Relaxed structures from a DFT study of Te(iPr)2 adsorbed on hydroxylated α-Al2O3(0001), with 15.3 bridging OH per nm²

They can include metastable forms and reference structures, such as a clean host or a free molecule. Learned potentials proposed many of the starting structures, and made any amorphous part.

The free adsorbate (C6H14Te), relaxed in r2SCAN+rVV10:
21
C6H14Te
Te 0.614 -1.383 -0.161
C -0.451 0.569 1.975
C 0.876 0.143 1.376
C 1.826 -0.414 2.423
H -0.286 1.345 2.731
H -0.949 -0.274 2.457
H -1.132 0.979 1.227
H 1.348 0.982 0.862
H 2.786 -0.704 1.993
H 2.015 0.342 3.192
H 1.396 -1.288 2.918
C -0.28 1.081 -1.786
C -0.812 -0.284 -1.392
C -1.136 -1.145 -2.602
H 0.632 0.986 -2.379
H -0.055 1.705 -0.919
H -1.025 1.611 -2.39
H -1.701 -0.18 -0.768
H -1.535 -2.119 -2.316
H -0.248 -1.307 -3.217
H -1.884 -0.644 -3.225

A slab (Al49C6H35O84Te), relaxed in r2SCAN+rVV10 with the first 35 atoms held:
175
Lattice="12.5758 0 0 -6.2879 10.891 0 0 0 31" pbc="T T F"
Al 0.001 0 5
Al 8.085 1.556 5
Al 3.594 3.112 5
Al -0.897 4.668 5
Al 7.187 6.224 5
Al 2.696 7.78 5
Al -1.796 9.335 5
O 11.002 0.59 5.137
O 1.299 1.069 5.137
O 3.871 1.453 5.137
O 6.511 2.146 5.137
O 9.383 2.625 5.137
O -0.621 3.009 5.137
O 2.019 3.702 5.137
O 4.892 4.181 5.137
O 7.464 4.565 5.137
O -2.472 5.258 5.137
O 0.401 5.737 5.137
O 2.972 6.121 5.137
O 5.612 6.814 5.137
O -4.091 7.293 5.137
O -1.519 7.677 5.137
O 1.121 8.369 5.137
O 3.994 8.848 5.137
O 6.565 9.233 5.137
O -3.37 9.925 5.137
O -0.498 10.404 5.137
O 2.074 10.789 5.137
Al 5.391 1.038 6.002
Al 0.899 2.594 6.002
Al 8.984 4.149 6.002
Al 4.492 5.705 6.002
Al 0.001 7.261 6.002
Al -4.49 8.817 6.002
Al 3.594 10.373 6.002
Al 2.696 0.519 6.281
Al 10.78 2.075 6.281
Al 6.289 3.631 6.282
Al 1.797 5.187 6.281
Al -2.694 6.743 6.281
Al 5.391 8.299 6.281
Al 0.898 9.854 6.282
O 4.277 0.067 7.28
O 6.789 0.559 7.279
O 9.598 0.933 7.28
O -0.216 1.621 7.28
O 2.298 2.115 7.279
O 5.107 2.489 7.28
O 7.868 3.177 7.281
O 10.382 3.67 7.278
O 0.616 4.045 7.278
O 3.377 4.733 7.282
O 5.891 5.227 7.279
O 8.699 5.599 7.278
O -1.115 6.289 7.28
O 1.399 6.782 7.279
O 4.207 7.156 7.28
O 6.969 7.845 7.28
O -3.093 8.338 7.277
O -0.283 8.712 7.28
O 2.478 9.4 7.282
O 4.992 9.894 7.279
O -4.775 10.268 7.278
Al -0.897 4.666 8.149
Al 7.189 6.223 8.15
Al 8.086 1.554 8.152
Al 3.596 3.11 8.152
Al 2.695 7.778 8.151
Al -1.796 9.335 8.152
Al -6.286 10.889 8.15
Al 5.388 1.037 8.612
Al 0.898 2.594 8.61
Al 8.98 4.15 8.611
Al 4.489 5.705 8.611
Al -0.005 7.262 8.612
Al -4.492 8.818 8.611
Al 3.59 10.373 8.611
O 8.36 0.12 9.465
O 11.186 0.477 9.467
O 1.112 0.965 9.466
O 3.869 1.677 9.465
O 6.694 2.033 9.471
O 9.195 2.519 9.465
O -0.621 3.232 9.46
O 2.203 3.59 9.47
O 4.705 4.076 9.467
O 7.463 4.786 9.466
O -2.291 5.144 9.469
O 0.216 5.631 9.464
O 2.971 6.344 9.467
O 5.793 6.7 9.471
O 8.295 7.183 9.457
O -1.523 7.9 9.463
O 1.304 8.256 9.47
O 3.807 8.744 9.467
O 6.564 9.456 9.464
O -3.185 9.819 9.459
O -0.683 10.3 9.468
Al 2.697 0.516 10.386
Al 10.78 2.073 10.38
Al 6.289 3.629 10.386
Al 1.798 5.185 10.389
Al -2.698 6.741 10.395
Al 5.391 8.297 10.386
Al 0.898 9.852 10.39
Al 12.554 0.021 10.722
Al 8.063 1.576 10.725
Al 3.571 3.131 10.724
Al -0.919 4.688 10.714
Al 7.168 6.24 10.718
Al 2.672 7.799 10.721
Al -1.82 9.351 10.724
O 6.94 0.443 11.614
O 9.606 1.097 11.566
O -0.423 1.543 11.628
O 2.447 1.998 11.61
H 0.332 2.155 11.649
O 5.113 2.654 11.569
O 7.663 3.098 11.634
O -2.042 3.549 11.602
O 0.619 4.212 11.571
O 3.171 4.652 11.632
O 6.04 5.109 11.607
O 8.701 5.778 11.59
O -1.32 6.209 11.616
O 1.551 6.666 11.616
H -0.581 6.84 11.642
O 4.212 7.327 11.579
O 6.769 7.768 11.622
O -2.969 8.231 11.566
H 7.528 8.377 11.629
O -0.278 8.876 11.57
O 2.274 9.32 11.631
O 5.144 9.778 11.614
H 3.025 9.937 11.648
O -4.77 10.438 11.568
O -2.22 10.873 11.63
H 4.821 0.596 11.652
H 8.415 3.715 11.658
H 3.925 5.267 11.656
H 7.339 0.152 12.438
H 2.843 1.71 12.436
H -1.632 3.24 12.414
H 6.443 4.818 12.429
H 1.959 6.376 12.436
H 5.556 9.495 12.434
H 9.78 1.354 12.471
H 5.283 2.913 12.474
H 0.775 4.486 12.475
H 8.851 6.129 12.474
H 4.343 7.639 12.474
H -2.781 8.009 12.484
H -0.128 9.136 12.479
H -4.597 10.689 12.475
H -1.725 5.002 13.624
H 6.319 6.835 13.767
H -0.424 7.082 14.128
H 7.918 4.993 14.298
C -1.719 4.75 14.686
H 5.495 5.559 14.676
C 6.277 6.325 14.733
H 9.995 4.115 14.901
H -0.817 4.161 14.902
C 7.606 5.678 15.092
Te -3.457 7.256 15.092
C -0.475 6.866 15.199
C -1.7 6.02 15.512
H 0.431 6.312 15.471
H 5.975 7.043 15.501
H -0.464 7.808 15.751
H 6.822 4.146 16.38
C 7.561 4.954 16.424
H -1.75 5.803 16.581
H 8.521 4.51 16.691
H 7.27 5.636 17.226

A slab (Al49C6H35O84Te), relaxed in r2SCAN+rVV10 with the first 35 atoms held:
175
Lattice="12.5758 0 0 -6.2879 10.891 0 0 0 31" pbc="T T F"
Al 0.001 0 5
Al 8.085 1.556 5
Al 3.594 3.112 5
Al -0.897 4.668 5
Al 7.187 6.224 5
Al 2.696 7.78 5
Al -1.796 9.335 5
O 11.002 0.59 5.137
O 1.299 1.069 5.137
O 3.871 1.453 5.137
O 6.511 2.146 5.137
O 9.383 2.625 5.137
O -0.621 3.009 5.137
O 2.019 3.702 5.137
O 4.892 4.181 5.137
O 7.464 4.565 5.137
O -2.472 5.258 5.137
O 0.401 5.737 5.137
O 2.972 6.121 5.137
O 5.612 6.814 5.137
O -4.091 7.293 5.137
O -1.519 7.677 5.137
O 1.121 8.369 5.137
O 3.994 8.848 5.137
O 6.565 9.233 5.137
O -3.37 9.925 5.137
O -0.498 10.404 5.137
O 2.074 10.789 5.137
Al 5.391 1.038 6.002
Al 0.899 2.594 6.002
Al 8.984 4.149 6.002
Al 4.492 5.705 6.002
Al 0.001 7.261 6.002
Al -4.49 8.817 6.002
Al 3.594 10.373 6.002
Al 2.696 0.519 6.281
Al 10.78 2.075 6.281
Al 6.289 3.631 6.281
Al 1.797 5.187 6.281
Al -2.694 6.743 6.281
Al 5.39 8.298 6.282
Al 0.899 9.854 6.281
O 4.275 0.066 7.28
O 6.79 0.56 7.278
O 9.598 0.933 7.28
O -0.216 1.62 7.28
O 2.298 2.114 7.277
O 5.107 2.489 7.279
O 7.868 3.177 7.282
O 10.381 3.671 7.278
O 0.614 4.044 7.277
O 3.378 4.734 7.28
O 5.891 5.227 7.278
O 8.7 5.601 7.28
O -1.116 6.289 7.279
O 1.399 6.783 7.278
O 4.208 7.157 7.28
O 6.971 7.845 7.282
O -3.092 8.339 7.279
O -0.283 8.713 7.279
O 2.479 9.4 7.282
O 4.992 9.894 7.279
O -4.775 10.268 7.28
Al 3.593 3.11 8.15
Al -1.794 9.335 8.149
Al 8.087 1.555 8.151
Al -0.897 4.667 8.151
Al 7.188 6.222 8.151
Al 2.696 7.778 8.155
Al -6.286 10.89 8.152
Al 5.388 1.04 8.611
Al 0.896 2.593 8.611
Al 8.981 4.15 8.611
Al 4.488 5.707 8.611
Al -0.002 7.261 8.61
Al -4.493 8.818 8.611
Al 3.591 10.372 8.612
O 8.361 0.121 9.465
O 11.186 0.477 9.469
O 1.112 0.964 9.466
O 3.87 1.677 9.463
O 6.696 2.034 9.469
O 9.197 2.521 9.467
O -0.625 3.23 9.46
O 2.205 3.588 9.461
O 4.709 4.077 9.464
O 7.464 4.79 9.465
O -2.29 5.143 9.47
O 0.211 5.628 9.457
O 2.968 6.344 9.463
O 5.798 6.701 9.469
O 8.3 7.189 9.468
O -1.519 7.902 9.464
O 1.303 8.258 9.47
O 3.805 8.743 9.47
O 6.564 9.455 9.465
O -3.187 9.814 9.468
O -0.684 10.303 9.464
Al 2.696 0.52 10.388
Al 10.781 2.073 10.386
Al 6.291 3.63 10.386
Al 1.792 5.181 10.386
Al -2.691 6.74 10.385
Al 5.39 8.297 10.386
Al 0.901 9.854 10.385
Al 12.554 0.021 10.724
Al 8.065 1.578 10.722
Al 3.573 3.134 10.719
Al -0.914 4.681 10.722
Al 7.167 6.245 10.723
Al 2.67 7.793 10.73
Al -1.82 9.359 10.718
O 6.945 0.444 11.615
H 4.818 0.607 11.65
O 9.605 1.102 11.57
O -0.421 1.543 11.628
O 2.446 2.004 11.607
H 0.33 2.162 11.648
O 5.114 2.656 11.568
O 7.665 3.099 11.63
O -2.038 3.554 11.62
O 0.625 4.212 11.559
O 3.178 4.661 11.613
O 6.047 5.111 11.616
H 3.921 5.289 11.607
O 8.709 5.771 11.575
O -1.312 6.213 11.618
O 1.528 6.667 11.591
H -0.547 6.814 11.607
O 4.217 7.317 11.563
O 6.764 7.764 11.633
O -2.937 8.222 11.615
O -0.279 8.895 11.573
O 2.273 9.317 11.636
O 5.141 9.777 11.612
O -4.768 10.436 11.57
O -2.22 10.879 11.629
H 8.419 3.712 11.653
H 7.515 8.381 11.652
H 3.031 9.926 11.653
H 7.362 0.155 12.431
H 2.83 1.729 12.442
H -1.615 3.257 12.431
H 6.459 4.816 12.432
H -2.521 7.938 12.433
H 5.539 9.488 12.436
H 9.771 1.376 12.471
H 5.279 2.919 12.473
H 0.809 4.445 12.477
H 8.861 6.058 12.475
H 1.808 6.353 12.456
H 4.396 7.55 12.473
H -0.141 9.222 12.461
H -4.601 10.7 12.473
H -0.259 7.434 13.649
H 4.201 5.46 13.787
H -1.622 5.359 14.085
H 2.638 7.354 14.312
C 4.254 5.989 14.74
H 5.045 6.744 14.667
C -0.288 7.649 14.718
H -1.187 8.242 14.926
H 0.577 8.267 14.966
Te 1.397 5.097 15.077
C 2.933 6.652 15.098
C -1.575 5.54 15.162
H -2.473 6.098 15.449
H 4.552 5.279 15.517
C -0.338 6.357 15.508
H -1.601 4.582 15.686
C 2.986 7.363 16.438
H 3.737 8.16 16.404
H -0.297 6.551 16.582
H 2.032 7.818 16.707
H 3.264 6.668 17.234

A slab (Al49C6H35O84Te), relaxed in r2SCAN+rVV10 with the first 35 atoms held:
175
Lattice="12.5758 0 0 -6.2879 10.891 0 0 0 31" pbc="T T F"
Al 0.001 0 5
Al 8.085 1.556 5
Al 3.594 3.112 5
Al -0.897 4.668 5
Al 7.187 6.224 5
Al 2.696 7.78 5
Al -1.796 9.335 5
O 11.002 0.59 5.137
O 1.299 1.069 5.137
O 3.871 1.453 5.137
O 6.511 2.146 5.137
O 9.383 2.625 5.137
O -0.621 3.009 5.137
O 2.019 3.702 5.137
O 4.892 4.181 5.137
O 7.464 4.565 5.137
O -2.472 5.258 5.137
O 0.401 5.737 5.137
O 2.972 6.121 5.137
O 5.612 6.814 5.137
O -4.091 7.293 5.137
O -1.519 7.677 5.137
O 1.121 8.369 5.137
O 3.994 8.848 5.137
O 6.565 9.233 5.137
O -3.37 9.925 5.137
O -0.498 10.404 5.137
O 2.074 10.789 5.137
Al 5.391 1.038 6.002
Al 0.899 2.594 6.002
Al 8.984 4.149 6.002
Al 4.492 5.705 6.002
Al 0.001 7.261 6.002
Al -4.49 8.817 6.002
Al 3.594 10.373 6.002
Al 2.696 0.519 6.281
Al 10.779 2.075 6.281
Al 6.289 3.631 6.281
Al 1.797 5.187 6.281
Al -2.694 6.743 6.281
Al 5.39 8.299 6.281
Al 0.899 9.854 6.281
O 4.274 0.066 7.28
O 6.788 0.559 7.277
O 9.597 0.933 7.28
O -0.217 1.622 7.281
O 2.297 2.116 7.278
O 5.106 2.489 7.278
O 7.869 3.177 7.281
O 10.382 3.67 7.279
O 0.615 4.045 7.28
O 3.377 4.733 7.281
O 5.891 5.227 7.279
O 8.7 5.601 7.279
O -1.115 6.288 7.28
O 1.399 6.782 7.278
O 4.208 7.156 7.278
O 6.97 7.845 7.281
O -3.093 8.339 7.278
O -0.283 8.711 7.277
O 2.478 9.4 7.281
O 4.992 9.895 7.278
O -4.776 10.269 7.279
Al 2.696 7.778 8.149
Al -1.795 9.335 8.149
Al 0 0 8.15
Al 8.084 1.554 8.154
Al 3.595 3.11 8.151
Al -0.898 4.667 8.151
Al 7.188 6.222 8.151
Al 5.387 1.037 8.612
Al 0.895 2.595 8.612
Al 8.979 4.148 8.612
Al 4.49 5.706 8.611
Al -0.002 7.263 8.61
Al -4.495 8.819 8.61
Al 3.588 10.375 8.613
O 8.357 0.12 9.466
O 11.184 0.479 9.469
O 1.111 0.966 9.466
O 3.868 1.678 9.463
O 6.694 2.035 9.466
O 9.196 2.52 9.469
O -0.623 3.234 9.466
O 2.202 3.591 9.47
O 4.705 4.077 9.467
O 7.462 4.789 9.465
O -2.29 5.145 9.469
O 0.213 5.634 9.467
O 2.972 6.344 9.461
O 5.796 6.702 9.47
O 8.296 7.189 9.466
O -1.524 7.898 9.459
O 1.304 8.255 9.469
O 3.809 8.744 9.464
O 6.563 9.457 9.464
O -3.19 9.813 9.469
O -0.687 10.296 9.459
Al 2.695 0.518 10.385
Al 10.778 2.075 10.389
Al 6.29 3.628 10.387
Al 1.799 5.187 10.384
Al -2.698 6.742 10.38
Al 5.392 8.298 10.387
Al 0.894 9.849 10.397
Al 12.552 0.022 10.72
Al 8.06 1.57 10.729
Al 3.571 3.133 10.722
Al -0.92 4.691 10.723
Al 7.163 6.244 10.723
Al 2.677 7.803 10.717
Al -1.816 9.353 10.717
O 6.919 0.445 11.591
H 4.833 0.597 11.636
O 9.604 1.099 11.568
O -0.423 1.543 11.63
O 2.447 2 11.613
O 5.111 2.657 11.569
O 7.66 3.095 11.631
O -2.044 3.559 11.614
O 0.62 4.219 11.574
O 3.173 4.654 11.63
O 6.041 5.11 11.612
H 3.929 5.265 11.648
O 8.705 5.769 11.569
O -1.321 6.218 11.625
O 1.563 6.665 11.613
H -0.578 6.847 11.622
O 4.217 7.324 11.568
O 6.766 7.766 11.632
O -2.944 8.225 11.611
O -0.282 8.878 11.57
O 2.274 9.321 11.623
O 5.142 9.779 11.612
H 3.016 9.948 11.649
O -4.772 10.44 11.574
O -2.215 10.88 11.618
H 0.33 2.159 11.651
H 8.416 3.706 11.653
H 7.519 8.38 11.655
H 2.849 1.717 12.437
H -1.646 3.268 12.437
H 6.442 4.82 12.435
H 1.992 6.359 12.416
H -2.521 7.926 12.42
H 5.545 9.491 12.435
H 7.189 0.172 12.472
H 9.766 1.341 12.479
H 5.28 2.914 12.474
H 0.781 4.497 12.475
H 8.868 6.043 12.472
H 4.384 7.582 12.474
H -0.15 9.159 12.486
H -4.639 10.734 12.475
H 0.222 6.83 13.726
H -2.9 10.194 13.739
H 2.37 8.366 13.869
H -2.102 7.966 14.506
H -4.156 9.385 14.7
C -3.156 9.832 14.738
C 0.363 6.66 14.795
H 1.022 5.79 14.918
C 2.399 8.14 14.939
H 3.034 7.261 15.099
Te -0.167 9.683 15.149
H -0.603 6.396 15.228
C -2.158 8.792 15.221
H 2.868 8.985 15.449
H -3.197 10.68 15.427
C 1.002 7.859 15.471
H 1.029 7.719 16.553
H -3.466 7.778 16.596
C -2.484 8.262 16.605
H -1.753 7.531 16.953
H -2.515 9.076 17.332

A slab (Al49C6H35O84Te), relaxed in r2SCAN+rVV10 with the first 35 atoms held:
175
Lattice="12.5758 0 0 -6.2879 10.891 0 0 0 31" pbc="T T F"
Al 0.001 0 5
Al 8.085 1.556 5
Al 3.594 3.112 5
Al -0.897 4.668 5
Al 7.187 6.224 5
Al 2.696 7.78 5
Al -1.796 9.335 5
O 11.002 0.59 5.137
O 1.299 1.069 5.137
O 3.871 1.453 5.137
O 6.511 2.146 5.137
O 9.383 2.625 5.137
O -0.621 3.009 5.137
O 2.019 3.702 5.137
O 4.892 4.181 5.137
O 7.464 4.565 5.137
O -2.472 5.258 5.137
O 0.401 5.737 5.137
O 2.972 6.121 5.137
O 5.612 6.814 5.137
O -4.091 7.293 5.137
O -1.519 7.677 5.137
O 1.121 8.369 5.137
O 3.994 8.848 5.137
O 6.565 9.233 5.137
O -3.37 9.925 5.137
O -0.498 10.404 5.137
O 2.074 10.789 5.137
Al 5.391 1.038 6.002
Al 0.899 2.594 6.002
Al 8.984 4.149 6.002
Al 4.492 5.705 6.002
Al 0.001 7.261 6.002
Al -4.49 8.817 6.002
Al 3.594 10.373 6.002
Al 2.696 0.519 6.28
Al 10.78 2.075 6.281
Al 6.289 3.631 6.281
Al 1.797 5.187 6.281
Al -2.694 6.742 6.281
Al 5.39 8.298 6.281
Al 0.899 9.854 6.281
O 4.276 0.066 7.28
O 6.789 0.559 7.278
O 9.598 0.933 7.279
O -0.216 1.621 7.28
O 2.298 2.114 7.277
O 5.107 2.489 7.279
O 7.868 3.177 7.281
O 10.382 3.671 7.278
O 0.615 4.044 7.277
O 3.377 4.733 7.28
O 5.891 5.227 7.279
O 8.699 5.601 7.279
O -1.115 6.29 7.279
O 1.399 6.783 7.278
O 4.208 7.156 7.279
O 6.97 7.845 7.282
O -3.092 8.338 7.279
O -0.283 8.713 7.279
O 2.479 9.401 7.281
O 4.992 9.894 7.279
O -4.775 10.268 7.279
Al 3.593 3.11 8.15
Al -1.794 9.335 8.149
Al 8.087 1.555 8.151
Al -0.897 4.667 8.151
Al 7.188 6.222 8.152
Al 2.696 7.778 8.152
Al -6.286 10.89 8.151
Al 5.388 1.039 8.611
Al 0.895 2.595 8.611
Al 8.982 4.15 8.612
Al 4.488 5.706 8.612
Al -0.002 7.261 8.611
Al -4.494 8.818 8.612
Al 3.591 10.373 8.612
O 8.361 0.121 9.464
O 11.186 0.477 9.469
O 1.113 0.965 9.466
O 3.869 1.676 9.463
O 6.696 2.033 9.468
O 9.197 2.521 9.467
O -0.625 3.231 9.461
O 2.204 3.588 9.465
O 4.708 4.075 9.464
O 7.463 4.789 9.465
O -2.289 5.145 9.469
O 0.211 5.629 9.458
O 2.97 6.344 9.464
O 5.795 6.701 9.471
O 8.298 7.189 9.468
O -1.519 7.902 9.465
O 1.302 8.258 9.47
O 3.808 8.743 9.467
O 6.564 9.456 9.465
O -3.187 9.815 9.467
O -0.684 10.302 9.466
Al 2.696 0.52 10.387
Al 10.782 2.075 10.388
Al 6.291 3.63 10.384
Al 1.791 5.181 10.387
Al -2.692 6.74 10.387
Al 5.391 8.298 10.386
Al 0.9 9.852 10.386
Al 12.554 0.023 10.723
Al 8.064 1.577 10.722
Al 3.574 3.134 10.719
Al -0.916 4.686 10.724
Al 7.165 6.244 10.725
Al 2.673 7.792 10.724
Al -1.821 9.356 10.718
O 6.946 0.442 11.619
H 4.82 0.605 11.645
O 9.605 1.1 11.57
O -0.422 1.544 11.628
O 2.453 2.002 11.613
O 5.117 2.652 11.563
O 7.662 3.098 11.63
O -2.043 3.556 11.614
O 0.622 4.215 11.564
O 3.174 4.658 11.617
O 6.041 5.11 11.613
H 3.92 5.281 11.64
O 8.707 5.768 11.571
O -1.318 6.213 11.624
O 1.532 6.667 11.588
H -0.556 6.819 11.635
O 4.214 7.324 11.575
O 6.764 7.766 11.631
O -2.945 8.225 11.609
H 7.519 8.379 11.65
O -0.284 8.893 11.585
O 2.278 9.321 11.621
O 5.144 9.778 11.614
H 3.033 9.934 11.64
O -4.768 10.438 11.57
O -2.218 10.878 11.629
H 0.325 2.166 11.654
H 8.417 3.712 11.652
H 7.368 0.15 12.431
H 2.852 1.709 12.436
H -1.637 3.277 12.438
H 6.44 4.816 12.435
H -2.549 7.947 12.438
H 5.554 9.492 12.434
H 9.775 1.367 12.472
H 5.309 2.887 12.47
H 0.784 4.474 12.479
H 8.874 6.032 12.475
H 1.812 6.348 12.453
H 4.37 7.622 12.471
H -0.174 9.238 12.472
H -4.606 10.708 12.474
H 1.357 8.133 13.618
H 3.79 3.83 13.821
H -0.973 7.054 14.04
H 3.652 6.229 14.284
H 5.22 4.334 14.744
C 1.447 8.269 14.696
C 4.133 4.202 14.788
H 2.509 8.252 14.947
H 1.079 9.275 14.939
Te 1.318 5.197 15.093
C 3.473 5.534 15.108
C -0.834 7.287 15.1
H -1.234 8.289 15.292
C 0.641 7.245 15.47
H 3.922 3.459 15.561
H -1.425 6.577 15.682
C 3.943 6.119 16.427
H 5.021 6.31 16.384
H 0.765 7.388 16.545
H 3.448 7.061 16.666
H 3.755 5.423 17.247
